Relaxed structures from a DFT study of C on Ge's site next to Sb on Ge's site in Ge (Fd-3m); at the measured lattice

They can include metastable forms, forms that only their symmetry keeps from distorting, and reference structures, such as a clean host or a free molecule. Many lattices were held, and may come from another functional. Learned potentials proposed many of the starting structures, and made any amorphous part.

A supercell with the defect (1 C, 214 Ge and 1 Sb atoms, charge +1), relaxed in r2SCAN:
216
Lattice="-16.9712 0.0001 0 -0.0001 16.9732 0 0 0 -16.9735" pbc="T T T"
Ge -16.427 11.86 -16.476
Sb -1.946 9.37 -16.443
Ge -16.264 0.703 -16.271
Ge -10.621 0.693 -16.271
Ge -4.95 0.703 -16.268
Ge -13.429 3.529 -16.271
Ge -7.777 3.538 -16.267
Ge -2.119 3.525 -16.269
Ge -16.229 6.341 -16.284
Ge -10.611 6.365 -16.268
Ge -13.428 9.19 -16.262
Ge -7.79 9.196 -16.269
Ge -10.612 12.023 -16.271
Ge -4.975 12.058 -16.285
Ge -13.475 14.812 -16.27
Ge -7.786 14.858 -16.271
Ge -2.126 14.859 -16.263
Ge -4.944 6.371 -16.246
Ge -12.02 2.115 -14.856
Ge -6.365 2.118 -14.856
Ge -0.703 2.116 -14.854
Ge -9.196 4.949 -14.856
Ge -3.531 4.937 -14.856
Ge -12.015 7.778 -14.85
Ge -6.377 7.784 -14.856
Ge -14.911 10.603 -14.936
Ge -9.198 10.613 -14.854
Ge -12.031 13.432 -14.861
Ge -0.713 13.376 -14.936
Ge -14.855 16.257 -14.862
Ge -9.199 16.267 -14.856
Ge -3.537 16.272 -14.851
Ge -14.832 4.939 -14.849
Ge -0.605 7.738 -14.811
Ge -3.578 10.711 -14.81
Ge -6.376 13.455 -14.849
Ge -13.484 12.019 -13.487
Ge -16.268 14.803 -13.487
Ge -13.441 0.698 -13.442
Ge -7.784 0.705 -13.437
Ge -2.119 0.703 -13.438
Ge -16.264 3.532 -13.441
Ge -10.609 3.531 -13.437
Ge -4.955 3.529 -13.433
Ge -13.428 6.363 -13.435
Ge -7.786 6.36 -13.433
Ge -2.141 6.371 -13.444
Ge -16.229 9.212 -13.413
Ge -10.611 9.196 -13.437
Ge -4.944 9.174 -13.444
Ge -7.782 12.023 -13.441
Ge -2.103 12.058 -13.413
Ge -10.616 14.846 -13.442
Ge -4.952 14.859 -13.435
Ge -12.049 10.612 -12.052
Ge -0.704 16.238 -12.052
Ge -14.85 2.119 -12.025
Ge -9.193 2.121 -12.023
Ge -3.531 2.118 -12.022
Ge -12.019 4.948 -12.02
Ge -6.366 4.949 -12.021
Ge -0.699 4.96 -12.032
Ge -14.833 7.776 -12.011
Ge -9.196 7.784 -12.021
Ge -3.532 7.783 -12.01
Ge -6.355 10.617 -12.032
Ge -0.707 10.608 -12.016
Ge -14.855 13.432 -12.038
Ge -9.196 13.437 -12.025
Ge -3.539 13.454 -12.012
Ge -12.022 16.265 -12.026
Ge -6.367 16.269 -12.021
Ge -16.267 0.693 -10.622
Ge -10.609 0.705 -10.608
Ge -4.95 0.705 -10.603
Ge -13.439 3.534 -10.606
Ge -7.782 3.533 -10.605
Ge -2.121 3.537 -10.61
Ge -16.264 6.369 -10.605
Ge -10.609 6.365 -10.603
Ge -4.955 6.36 -10.601
Ge -13.43 9.198 -10.601
Ge -7.777 9.194 -10.61
Ge -2.119 9.196 -10.597
Ge -16.262 12.025 -10.607
Ge -10.621 12.02 -10.622
Ge -4.946 12.023 -10.605
Ge -13.441 14.846 -10.616
Ge -7.781 14.848 -10.606
Ge -2.117 14.857 -10.602
Ge -12.02 2.123 -9.195
Ge -6.364 2.121 -9.193
Ge -0.702 2.117 -9.189
Ge -3.531 4.949 -9.19
Ge -14.85 4.953 -9.191
Ge -9.193 4.951 -9.193
Ge -12.021 7.783 -9.188
Ge -6.366 7.784 -9.19
Ge -0.703 7.782 -9.188
Ge -14.849 10.611 -9.193
Ge -9.197 10.613 -9.19
Ge -3.533 10.613 -9.188
Ge -12.021 13.437 -9.2
Ge -6.362 13.437 -9.191
Ge -0.705 13.438 -9.193
Ge -14.85 16.266 -9.2
Ge -9.191 16.267 -9.195
Ge -3.532 16.267 -9.188
Ge -13.438 0.709 -7.781
Ge -7.779 0.705 -7.777
Ge -2.117 0.693 -7.765
Ge -16.267 3.55 -7.765
Ge -10.609 3.536 -7.777
Ge -4.95 3.53 -7.777
Ge -13.441 6.369 -7.771
Ge -7.784 6.365 -7.777
Ge -2.119 6.365 -7.775
Ge -16.264 9.199 -7.775
Ge -10.621 9.198 -7.765
Ge -4.95 9.196 -7.775
Ge -13.435 12.023 -7.78
Ge -7.765 12.019 -7.765
Ge -2.117 12.022 -7.775
Ge -10.605 14.849 -7.781
Ge -4.946 14.846 -7.771
Ge -16.263 14.852 -7.78
Ge -14.85 2.128 -6.365
Ge -9.191 2.123 -6.366
Ge -3.532 2.115 -6.366
Ge -6.366 4.948 -6.368
Ge -12.022 4.954 -6.364
Ge -14.855 7.789 -6.355
Ge -9.199 7.783 -6.366
Ge -3.537 7.778 -6.371
Ge -0.702 10.614 -6.36
Ge -14.841 13.447 -6.374
Ge -9.187 13.437 -6.365
Ge -3.526 13.432 -6.356
Ge -12.016 16.271 -6.37
Ge -6.361 16.265 -6.364
Ge -0.703 4.98 -6.337
Ge -12.044 10.611 -6.342
Ge -6.335 10.612 -6.337
Ge -0.705 16.243 -6.342
Ge -16.263 0.708 -4.952
Ge -2.117 3.529 -4.957
Ge -4.952 6.363 -4.958
Ge -7.786 9.198 -4.957
Ge -2.125 9.19 -4.958
Ge -16.253 12.034 -4.958
Ge -10.607 12.023 -4.951
Ge -13.431 14.857 -4.956
Ge -10.605 0.709 -4.948
Ge -4.945 0.699 -4.945
Ge -13.441 3.544 -4.945
Ge -7.781 3.534 -4.947
Ge -16.268 6.415 -4.902
Ge -10.616 6.369 -4.945
Ge -13.475 9.198 -4.911
Ge -4.9 12.019 -4.902
Ge -7.771 14.847 -4.946
Ge -2.118 14.812 -4.911
Ge -3.538 4.94 -3.554
Ge -6.376 7.777 -3.554
Ge -12.021 2.128 -3.536
Ge -6.361 2.119 -3.536
Ge -0.705 2.121 -3.537
Ge -14.854 4.966 -3.531
Ge -9.195 4.953 -3.536
Ge -12.031 7.789 -3.531
Ge -0.713 7.864 -3.474
Ge -14.897 10.633 -3.489
Ge -9.194 10.611 -3.537
Ge -3.451 10.603 -3.474
Ge -12.012 13.447 -3.546
Ge -6.349 13.432 -3.531
Ge -0.683 13.39 -3.489
Ge -14.841 16.275 -3.545
Ge -9.187 16.267 -3.536
Ge -3.526 16.257 -3.531
Ge -2.103 6.341 -2.157
Ge -4.975 9.212 -2.157
Ge -13.435 0.708 -2.122
Ge -7.765 0.693 -2.118
Ge -2.117 0.703 -2.122
Ge -16.262 3.535 -2.124
Ge -10.621 3.55 -2.119
Ge -4.946 3.533 -2.122
Ge -13.484 6.415 -2.118
Ge -7.782 6.369 -2.122
Ge -10.611 9.199 -2.122
Ge -13.428 12.034 -2.133
Ge -7.78 12.025 -2.124
Ge -4.9 14.803 -2.118
Ge -16.254 14.86 -2.133
Ge -10.607 14.852 -2.123
Ge -16.427 9.404 -1.958
Ge -1.911 11.859 -1.958
Ge -3.577 7.738 -0.81
C -0.634 10.681 -0.779
Ge -14.849 2.121 -0.71
Ge -9.197 2.118 -0.712
Ge -3.533 2.116 -0.712
Ge -0.707 4.944 -0.707
Ge -12.049 4.98 -0.711
Ge -6.355 4.96 -0.716
Ge -9.198 7.782 -0.712
Ge -14.911 7.864 -0.702
Ge -12.026 10.614 -0.712
Ge -6.371 10.608 -0.707
Ge -14.897 13.391 -0.732
Ge -9.194 13.438 -0.71
Ge -3.452 13.375 -0.702
Ge -12.044 16.243 -0.71
Ge -6.335 16.238 -0.711
Ge -0.702 16.261 -0.713

A supercell with the defect (215 Ge and 1 Sb atoms, charge +1), relaxed in r2SCAN:
216
Lattice="-16.9712 0.0001 0 -0.0001 16.9732 0 0 0 -16.9735" pbc="T T T"
Ge -16.262 0.712 -16.262
Ge -10.603 0.711 -16.262
Ge -4.955 0.709 -16.264
Ge -13.433 3.532 -16.265
Ge -7.785 3.529 -16.261
Ge -2.126 3.529 -16.261
Ge -16.266 6.347 -16.266
Ge -4.969 6.346 -16.258
Ge -10.605 6.36 -16.264
Ge -13.418 9.194 -16.266
Ge -7.786 9.189 -16.261
Ge -10.602 12.025 -16.262
Ge -4.968 12.021 -16.266
Ge -13.42 14.868 -16.261
Ge -7.782 14.854 -16.265
Ge -2.122 14.869 -16.266
Ge -2.225 9.09 -16.162
Ge -16.164 12.123 -16.168
Ge -12.019 2.123 -14.85
Ge -12.014 13.44 -14.85
Ge -14.847 16.273 -14.85
Ge -9.192 16.269 -14.85
Ge -6.367 2.121 -14.849
Ge -0.707 2.122 -14.849
Ge -14.844 4.945 -14.846
Ge -9.193 4.948 -14.849
Ge -3.539 4.943 -14.849
Ge -0.69 7.746 -14.818
Ge -12.014 7.774 -14.846
Ge -6.372 7.777 -14.849
Ge -14.817 10.591 -14.82
Ge -9.193 10.609 -14.849
Ge -3.569 10.625 -14.818
Ge -6.37 13.443 -14.846
Ge -0.724 13.47 -14.82
Ge -3.541 16.273 -14.846
Ge -13.433 0.709 -13.433
Ge -7.78 0.706 -13.434
Ge -2.123 0.709 -13.433
Ge -16.265 3.532 -13.433
Ge -10.608 3.534 -13.434
Ge -4.956 3.531 -13.432
Ge -2.129 6.346 -13.418
Ge -13.434 6.362 -13.434
Ge -7.783 6.359 -13.432
Ge -16.266 9.193 -13.419
Ge -10.605 9.192 -13.433
Ge -4.969 9.186 -13.418
Ge -13.42 12.027 -13.42
Ge -7.783 12.022 -13.433
Ge -2.122 12.021 -13.419
Ge -16.259 14.868 -13.42
Ge -10.605 14.854 -13.433
Ge -4.953 14.853 -13.434
Ge -14.847 2.123 -12.021
Ge -9.192 2.122 -12.022
Ge -3.538 2.121 -12.021
Ge -12.019 4.949 -12.021
Ge -6.366 4.949 -12.021
Ge -0.705 4.939 -12.012
Ge -14.844 7.774 -12.017
Ge -9.193 7.777 -12.02
Ge -3.539 7.777 -12.015
Ge -12.01 10.607 -12.012
Ge -6.375 10.61 -12.012
Ge -0.707 10.608 -12.008
Ge -14.847 13.44 -12.017
Ge -9.192 13.44 -12.021
Ge -3.541 13.443 -12.017
Ge -12.019 16.269 -12.022
Ge -6.366 16.268 -12.021
Ge -0.709 16.277 -12.012
Ge -16.262 0.712 -10.603
Ge -10.607 0.707 -10.607
Ge -4.953 0.706 -10.606
Ge -13.435 3.535 -10.607
Ge -7.781 3.534 -10.606
Ge -2.126 3.529 -10.602
Ge -16.265 6.361 -10.604
Ge -10.608 6.362 -10.606
Ge -4.956 6.359 -10.603
Ge -13.433 9.192 -10.605
Ge -7.785 9.189 -10.602
Ge -2.126 9.189 -10.601
Ge -16.262 12.025 -10.602
Ge -10.603 12.024 -10.603
Ge -4.955 12.022 -10.604
Ge -13.433 14.855 -10.605
Ge -7.78 14.852 -10.607
Ge -2.123 14.854 -10.605
Ge -12.019 2.123 -9.195
Ge -6.365 2.122 -9.194
Ge -0.706 2.122 -9.194
Ge -14.847 4.949 -9.194
Ge -9.192 4.95 -9.194
Ge -3.538 4.948 -9.193
Ge -12.019 7.778 -9.195
Ge -6.366 7.777 -9.193
Ge -0.707 7.776 -9.194
Ge -14.846 10.609 -9.195
Ge -9.192 10.609 -9.194
Ge -3.539 10.609 -9.194
Ge -12.017 13.441 -9.195
Ge -6.366 13.44 -9.194
Ge -0.706 13.441 -9.195
Ge -14.846 16.27 -9.195
Ge -9.192 16.268 -9.195
Ge -3.537 16.269 -9.195
Ge -13.434 0.708 -7.78
Ge -7.78 0.707 -7.779
Ge -2.125 0.711 -7.783
Ge -16.262 3.531 -7.784
Ge -10.607 3.535 -7.779
Ge -4.953 3.534 -7.779
Ge -13.433 6.361 -7.781
Ge -7.78 6.362 -7.779
Ge -2.123 6.36 -7.781
Ge -16.262 9.19 -7.785
Ge -10.603 9.19 -7.783
Ge -4.955 9.192 -7.781
Ge -13.432 12.023 -7.783
Ge -7.784 12.024 -7.784
Ge -2.125 12.025 -7.785
Ge -16.264 14.855 -7.783
Ge -10.607 14.853 -7.78
Ge -4.954 14.854 -7.781
Ge -14.846 2.123 -6.369
Ge -9.192 2.123 -6.367
Ge -3.537 2.123 -6.368
Ge -6.366 4.949 -6.367
Ge -0.709 4.94 -6.376
Ge -12.019 4.95 -6.367
Ge -14.847 7.778 -6.372
Ge -9.192 7.778 -6.368
Ge -3.541 7.774 -6.372
Ge -12.01 10.612 -6.376
Ge -6.375 10.607 -6.376
Ge -0.706 10.609 -6.38
Ge -14.842 13.445 -6.374
Ge -9.191 13.441 -6.369
Ge -3.537 13.44 -6.372
Ge -12.017 16.27 -6.369
Ge -6.365 16.269 -6.367
Ge -0.704 16.277 -6.376
Ge -16.264 0.711 -4.954
Ge -10.606 0.708 -4.952
Ge -4.954 0.709 -4.953
Ge -13.433 3.533 -4.953
Ge -7.78 3.535 -4.951
Ge -2.123 3.532 -4.953
Ge -16.259 6.348 -4.966
Ge -10.605 6.361 -4.953
Ge -4.953 6.362 -4.951
Ge -13.42 9.188 -4.966
Ge -7.782 9.192 -4.953
Ge -2.122 9.194 -4.968
Ge -16.263 12.023 -4.969
Ge -10.604 12.023 -4.954
Ge -4.967 12.027 -4.966
Ge -13.432 14.855 -4.953
Ge -7.781 14.854 -4.953
Ge -2.127 14.868 -4.967
Ge -0.724 7.747 -3.569
Ge -14.816 10.63 -3.57
Ge -3.568 10.591 -3.569
Ge -0.686 13.471 -3.57
Ge -12.017 2.123 -3.54
Ge -6.366 2.122 -3.539
Ge -0.706 2.122 -3.54
Ge -14.847 4.945 -3.539
Ge -9.192 4.949 -3.539
Ge -3.541 4.945 -3.542
Ge -12.014 7.778 -3.539
Ge -6.37 7.774 -3.542
Ge -9.192 10.609 -3.54
Ge -12.012 13.445 -3.544
Ge -6.37 13.44 -3.539
Ge -14.842 16.276 -3.544
Ge -9.191 16.27 -3.54
Ge -3.537 16.273 -3.539
Ge -16.164 9.096 -2.222
Ge -2.22 12.123 -2.222
Ge -13.432 0.711 -2.122
Ge -7.784 0.711 -2.123
Ge -2.125 0.712 -2.124
Ge -16.262 3.53 -2.124
Ge -10.603 3.531 -2.123
Ge -4.955 3.532 -2.121
Ge -13.42 6.348 -2.126
Ge -2.122 6.347 -2.12
Ge -7.783 6.36 -2.121
Ge -10.602 9.19 -2.124
Ge -4.968 9.193 -2.119
Ge -13.417 12.023 -2.122
Ge -7.785 12.025 -2.124
Ge -16.263 14.87 -2.122
Ge -10.604 14.855 -2.122
Ge -4.967 14.867 -2.126
Ge -14.846 2.123 -0.708
Ge -9.192 2.122 -0.708
Ge -3.539 2.122 -0.707
Ge -12.01 4.94 -0.705
Ge -6.375 4.94 -0.709
Ge -0.707 4.936 -0.707
Ge -14.817 7.747 -0.69
Ge -3.569 7.746 -0.724
Ge -9.193 7.776 -0.707
Ge -12.006 10.609 -0.708
Ge -6.379 10.608 -0.707
Sb -0.709 10.606 -0.705
Ge -9.192 13.441 -0.708
Ge -14.816 13.471 -0.728
Ge -3.568 13.47 -0.69
Ge -12.01 16.277 -0.711
Ge -6.375 16.277 -0.705
Ge -0.706 16.281 -0.708
